Relaxed crystal structures

AlNbO4 (Pbcn), relaxed in r2SCAN:
{"group": "Pbcn", "cell": {"a": 4.478, "b": 11.3, "c": 4.76}, "sites": [["Al", "4c", 0, 0.0662, 0.25], ["Nb", "4c", 0, 0.3331, 0.25], ["O", "8d", 0.2266, 0.1869, 0.0806], ["O", "8d", 0.2324, 0.0572, 0.5773]]}
